Relaxed structures: Pm-3m ScF3(110) on F-43m CdTe(110)

4 cells of ScF3(110) on 3 of CdTe(110), with [001] along [1-1-2]; the film is strained by −0.9% and −0.9% in the plane and +0.8% along its normal. The learned potential PET-MAD placed the film on the substrate, for up to three pairs of terminations. DFT then relaxed up to 6 Å on each side of the interface, with the rest of the substrate held and the rest of the film rigid, and the same atoms of each slab alone.

The interface (30 Cd, 84 F, 28 Sc and 30 Te atoms), relaxed in r2SCAN+rVV10:
172
Lattice="4.6152 6.5269 0 -9.2304 6.5269 0 0 0 56" pbc="T T F"
Te -4.618 5.041 6.745
Te -0.002 5.041 6.745
Te -4.618 11.568 6.745
Cd -2.311 3.733 7.551
Cd 2.304 3.733 7.551
Cd -2.311 10.26 7.551
Cd -4.616 6.459 9.165
Cd -0.001 6.459 9.165
Cd -4.616 12.986 9.165
Te -6.926 8.105 9.293
Te -2.31 8.105 9.293
Te 2.305 8.106 9.293
Cd -2.308 3.264 11.555
Cd 2.308 3.264 11.555
Te -4.615 4.895 11.555
Te 0 4.895 11.555
Cd -2.308 9.79 11.555
Te -4.615 11.422 11.555
Cd 0 0 13.863
Te -2.308 1.632 13.863
Cd -4.615 6.527 13.863
Cd 0 6.527 13.863
Te -6.923 8.159 13.863
Te -2.308 8.159 13.863
Cd -2.308 3.264 16.17
Cd 2.308 3.264 16.17
Te -4.615 4.895 16.17
Te 0 4.895 16.17
Cd -2.308 9.79 16.17
Te -4.615 11.422 16.17
Cd 0 0 18.478
Te -2.308 1.632 18.478
Cd -4.615 6.527 18.478
Cd 0 6.527 18.478
Te -6.923 8.159 18.478
Te -2.308 8.159 18.478
Cd -2.308 3.264 20.786
Cd 2.308 3.263 20.786
Te -4.615 4.895 20.786
Te 0 4.895 20.786
Cd -2.308 9.79 20.786
Te -4.615 11.422 20.786
Cd 0 0 23.093
Te -2.308 1.632 23.093
Cd -4.615 6.527 23.093
Cd 0 6.527 23.093
Te -6.923 8.159 23.093
Te -2.308 8.159 23.093
Te -4.607 4.694 25.235
Cd 2.318 3.311 25.39
Te 0.009 4.909 25.406
Cd -2.363 9.744 25.438
Te -4.586 11.475 25.391
Cd -2.211 3.168 25.507
Cd 0.154 0.53 27.179
Cd -4.83 6.528 27.272
Te -2.446 7.962 27.599
Cd 0.07 6.582 27.731
Te -6.752 8.462 27.832
Te -2.293 1.762 28.017
F -5.435 4.636 28.639
F 0.641 4.625 28.835
F -4.132 12.62 29.247
F -0.702 6.763 30.005
F -3.731 5.906 30.181
Sc 1.545 3.892 30.356
F 2.74 5.502 30.37
Sc -0.651 0.547 30.452
F 0.368 2.281 30.49
Sc -5.016 4.36 30.472
Sc -2.431 7.457 30.537
F -1.575 9.278 30.748
F -3.757 3.455 31.727
F -6.215 5.289 31.696
F -3.97 8.233 31.693
F -6.346 9.654 31.717
F -1.881 1.425 31.796
F 0.522 4.778 31.8
F -8.77 6.473 31.977
F -2.038 6.418 32.176
Sc -2.843 2.409 33.236
F 0.491 7.383 33.18
Sc -5.118 8.967 33.189
F -3.902 10.567 33.198
F -1.589 3.95 33.321
Sc -7.442 5.73 33.271
Sc -0.55 5.661 33.261
F -6.304 7.369 33.322
F -1.672 1.618 34.67
F -3.98 3.249 34.67
F -6.288 4.881 34.67
F 0.635 4.881 34.67
F -8.595 6.513 34.67
F -1.672 6.513 34.67
F -3.98 8.145 34.67
F -6.288 9.776 34.67
Sc -0.518 0.802 36.107
F 0.635 2.434 36.107
Sc -5.134 4.065 36.107
Sc 1.789 4.065 36.107
F -3.98 5.697 36.107
F 2.943 5.697 36.107
Sc -2.826 7.329 36.107
F -1.672 8.961 36.107
F -1.672 1.618 37.544
F -3.98 3.249 37.544
F -6.288 4.881 37.544
F 0.635 4.881 37.544
F -8.595 6.513 37.544
F -1.672 6.513 37.544
F -3.98 8.145 37.544
F -6.288 9.776 37.544
Sc -2.826 2.434 38.981
F -1.672 4.065 38.981
Sc -7.441 5.697 38.981
Sc -0.519 5.697 38.981
F -6.287 7.329 38.981
F 0.635 7.329 38.981
Sc -5.134 8.961 38.981
F -3.98 10.592 38.981
F -1.672 1.618 40.418
F -3.98 3.249 40.418
F -6.288 4.881 40.418
F 0.635 4.881 40.418
F -8.595 6.513 40.418
F -1.672 6.513 40.418
F -3.98 8.145 40.418
F -6.288 9.776 40.418
Sc -0.518 0.802 41.856
F 0.635 2.434 41.856
Sc -5.134 4.065 41.856
Sc 1.789 4.065 41.856
F -3.98 5.697 41.856
F 2.943 5.697 41.856
Sc -2.826 7.329 41.856
F -1.672 8.961 41.856
F -1.672 1.618 43.293
F -3.98 3.249 43.293
F -6.288 4.881 43.293
F 0.635 4.881 43.293
F -8.595 6.513 43.293
F -1.672 6.513 43.293
F -3.98 8.145 43.293
F -6.288 9.776 43.293
Sc -2.823 2.433 44.719
F -1.68 4.071 44.697
Sc -7.439 5.696 44.719
Sc -0.516 5.696 44.719
F -6.295 7.335 44.697
F 0.628 7.335 44.697
Sc -5.131 8.96 44.719
F -3.987 10.598 44.697
F -4.01 3.276 46.12
F -8.625 6.54 46.12
F -1.702 6.54 46.12
F -6.317 9.803 46.12
F -1.817 1.721 46.278
F -6.433 4.985 46.278
F 0.49 4.985 46.278
F -4.125 8.248 46.278
Sc -0.5 0.796 47.536
F 0.441 2.577 47.503
Sc -5.115 4.059 47.536
Sc 1.808 4.059 47.536
F -4.175 5.841 47.503
F 2.748 5.841 47.503
Sc -2.807 7.323 47.536
F -1.867 9.104 47.503
F 0.056 0.396 49.232
F -4.559 3.66 49.232
F 2.364 3.66 49.232
F -2.252 6.923 49.232

The strained slab of Pm-3m ScF3(110) alone (84 F and 28 Sc atoms), relaxed in r2SCAN+rVV10:
112
Lattice="4.6152 6.5269 0 -9.2304 6.5269 0 0 0 33.6" pbc="T T F"
F -0.377 1.114 6.506
F -5.3 3.836 6.504
F 1.658 3.81 6.505
F -2.541 7.538 6.508
F -3.956 5.71 8.18
F 2.957 5.719 8.179
Sc -0.492 0.839 8.298
Sc -5.128 4.068 8.297
Sc 1.806 4.063 8.298
Sc -2.785 7.353 8.299
F 0.67 2.441 8.77
F -1.678 8.994 8.769
F -1.824 1.575 9.586
F -3.793 3.321 9.582
F -6.261 5.098 9.58
F 0.662 5.072 9.591
F -8.583 6.333 9.579
F -1.641 6.344 9.578
F -4.138 8.078 9.588
F -6.073 9.86 9.573
Sc -2.808 2.45 11.089
F -1.57 4.022 11.126
Sc -7.423 5.713 11.086
Sc -0.496 5.711 11.09
F -6.369 7.414 11.129
F 0.566 7.406 11.128
Sc -5.112 8.973 11.086
F -3.865 10.539 11.127
F -1.653 1.632 12.512
F -3.961 3.263 12.512
F -6.268 4.895 12.512
F 0.655 4.895 12.512
F -8.576 6.527 12.512
F -1.653 6.527 12.512
F -3.961 8.159 12.512
F -6.268 9.79 12.512
Sc -0.499 0.816 13.949
F 0.655 2.448 13.949
Sc -5.114 4.079 13.949
Sc 1.808 4.079 13.949
F -3.961 5.711 13.949
F 2.962 5.711 13.949
Sc -2.807 7.343 13.949
F -1.653 8.974 13.949
F -1.653 1.632 15.386
F -3.961 3.263 15.386
F -6.268 4.895 15.386
F 0.655 4.895 15.386
F -8.576 6.527 15.386
F -1.653 6.527 15.386
F -3.961 8.159 15.386
F -6.268 9.79 15.386
Sc -2.807 2.447 16.824
F -1.653 4.079 16.824
Sc -7.422 5.711 16.824
Sc -0.499 5.711 16.824
F -6.268 7.343 16.824
F 0.655 7.343 16.824
Sc -5.114 8.974 16.824
F -3.961 10.606 16.824
F -1.653 1.632 18.261
F -3.961 3.263 18.261
F -6.268 4.895 18.261
F 0.655 4.895 18.261
F -8.576 6.527 18.261
F -1.653 6.527 18.261
F -3.961 8.159 18.261
F -6.268 9.79 18.261
Sc -0.499 0.816 19.698
F 0.655 2.448 19.698
Sc -5.114 4.079 19.698
Sc 1.808 4.079 19.698
F -3.961 5.711 19.698
F 2.962 5.711 19.698
Sc -2.807 7.343 19.698
F -1.653 8.974 19.698
F -1.653 1.632 21.135
F -3.961 3.263 21.135
F -6.268 4.895 21.135
F 0.655 4.895 21.135
F -8.576 6.527 21.135
F -1.653 6.527 21.135
F -3.961 8.159 21.135
F -6.268 9.79 21.135
F -1.66 4.085 22.539
F -6.276 7.348 22.539
F 0.647 7.349 22.539
F -3.968 10.612 22.539
Sc -2.804 2.446 22.562
Sc -7.419 5.71 22.562
Sc -0.497 5.71 22.562
Sc -5.112 8.973 22.562
F -3.991 3.29 23.962
F -8.606 6.554 23.962
F -1.683 6.554 23.962
F -6.298 9.817 23.962
F -1.798 1.735 24.121
F -6.413 4.998 24.121
F 0.51 4.998 24.121
F -4.106 8.262 24.121
F 0.46 2.591 25.345
F -4.155 5.854 25.345
F 2.768 5.854 25.345
F -1.848 9.118 25.345
Sc -0.481 0.81 25.378
Sc -5.096 4.073 25.378
Sc 1.827 4.073 25.378
Sc -2.788 7.337 25.378
F 0.075 0.41 27.075
F -4.54 3.673 27.075
F 2.383 3.673 27.075
F -2.232 6.937 27.075
